Relaxed structures from a DFT study of anatase TiO2 with 2 Ga for Ti and 1 W for Ti in 8 formula units; lowest arrangement found, stress-free

They can include metastable forms, forms that only their symmetry keeps from distorting, and reference structures, such as a clean host or a free molecule. Many lattices were held, and may come from another functional. Learned potentials proposed many of the starting structures, and made any amorphous part.

A crystal, started in the anatase structure (Ga2Ti5WO16), loosely relaxed in PBEsol with the lattice free:
{"group": "P222", "cell": {"a": 5.325, "b": 5.329, "c": 9.719}, "sites": [["Ga", "1b", 0.5, 0, 0], ["Ga", "1h", 0.5, 0.5, 0.5], ["O", "2q", 0, 0, 0.2936], ["O", "2r", 0.5, 0, 0.2029], ["O", "2s", 0, 0.5, 0.2014], ["O", "2t", 0.5, 0.5, 0.2905], ["O", "4u", 0.2447, 0.2554, 0.9576], ["O", "4u", 0.2491, 0.2472, 0.5459], ["Ti", "1d", 0, 0, 0.5], ["Ti", "4u", 0.2584, 0.2445, 0.7424], ["W", "1c", 0, 0.5, 0]]}

A crystal, started in the anatase structure (Ga2Ti5WO16), relaxed in PBEsol with the lattice free:
{"group": "Cm", "cell": {"a": 7.56, "b": 7.523, "c": 9.692, "beta": 90.23}, "sites": [["Ga", "2a", 0.2546, 0.5, 0.7471], ["Ga", "2a", 0.4937, 0.5, 0.4971], ["O", "2a", 0.0021, 0, 0.2877], ["O", "2a", 0.0049, 0.5, 0.2918], ["O", "2a", 0.0085, 0, 0.7073], ["O", "2a", 0.2455, 0.5, 0.5476], ["O", "2a", 0.2468, 0, 0.9533], ["O", "2a", 0.2501, 0.5, 0.9537], ["O", "2a", 0.2534, 0, 0.5489], ["O", "2a", 0.4955, 0, 0.7091], ["O", "4b", 0.2508, 0.2505, 0.205], ["O", "4b", 0.2532, 0.2451, 0.7946], ["O", "4b", 0.4966, 0.249, 0.4522], ["O", "4b", 0.4997, 0.2488, 0.0425], ["Ti", "2a", 0.0096, 0.5, 0.493], ["Ti", "4b", 0.0006, 0.2473, 0.2518], ["Ti", "4b", 0.2484, 0.2564, 0.0064], ["W", "2a", 0.2526, 0, 0.7485]]}

A crystal, started in the anatase structure (Ga2Ti5WO16), relaxed in r2SCAN+rVV10 with the lattice free:
{"group": "Cm", "cell": {"a": 7.558, "b": 7.531, "c": 9.632, "beta": 90.18}, "sites": [["Ga", "2a", 0.2542, 0.5, 0.7467], ["Ga", "2a", 0.494, 0.5, 0.4973], ["O", "2a", 0.0018, 0, 0.2878], ["O", "2a", 0.0043, 0.5, 0.2916], ["O", "2a", 0.0077, 0, 0.7088], ["O", "2a", 0.2466, 0.5, 0.5464], ["O", "2a", 0.2471, 0, 0.9537], ["O", "2a", 0.2504, 0.5, 0.9536], ["O", "2a", 0.2527, 0, 0.5477], ["O", "2a", 0.4957, 0, 0.7106], ["O", "4b", 0.2506, 0.2506, 0.2057], ["O", "4b", 0.2527, 0.2451, 0.7925], ["O", "4b", 0.4974, 0.2494, 0.4541], ["O", "4b", 0.4998, 0.2487, 0.0417], ["Ti", "2a", 0.0105, 0.5, 0.4935], ["Ti", "4b", 0.0003, 0.2471, 0.2525], ["Ti", "4b", 0.2488, 0.2566, 0.0057], ["W", "2a", 0.252, 0, 0.7478]]}

A crystal, started in the anatase structure (Ga2Ti5WO16), relaxed in LDA with the lattice free:
{"group": "Cm", "cell": {"a": 7.499, "b": 7.462, "c": 9.609, "beta": 90.22}, "sites": [["Ga", "2a", 0.2543, 0.5, 0.7468], ["Ga", "2a", 0.4937, 0.5, 0.4969], ["O", "2a", 0.0025, 0, 0.2876], ["O", "2a", 0.0048, 0.5, 0.2916], ["O", "2a", 0.0076, 0, 0.7077], ["O", "2a", 0.2461, 0.5, 0.5469], ["O", "2a", 0.2469, 0, 0.9537], ["O", "2a", 0.2498, 0.5, 0.954], ["O", "2a", 0.2528, 0, 0.5481], ["O", "2a", 0.4964, 0, 0.7087], ["O", "4b", 0.2507, 0.2507, 0.2055], ["O", "4b", 0.2534, 0.2461, 0.7943], ["O", "4b", 0.4964, 0.2493, 0.4529], ["O", "4b", 0.4997, 0.2489, 0.0424], ["Ti", "2a", 0.0097, 0.5, 0.493], ["Ti", "4b", 0.0006, 0.2474, 0.2518], ["Ti", "4b", 0.2488, 0.2565, 0.0064], ["W", "2a", 0.2523, 0, 0.7483]]}
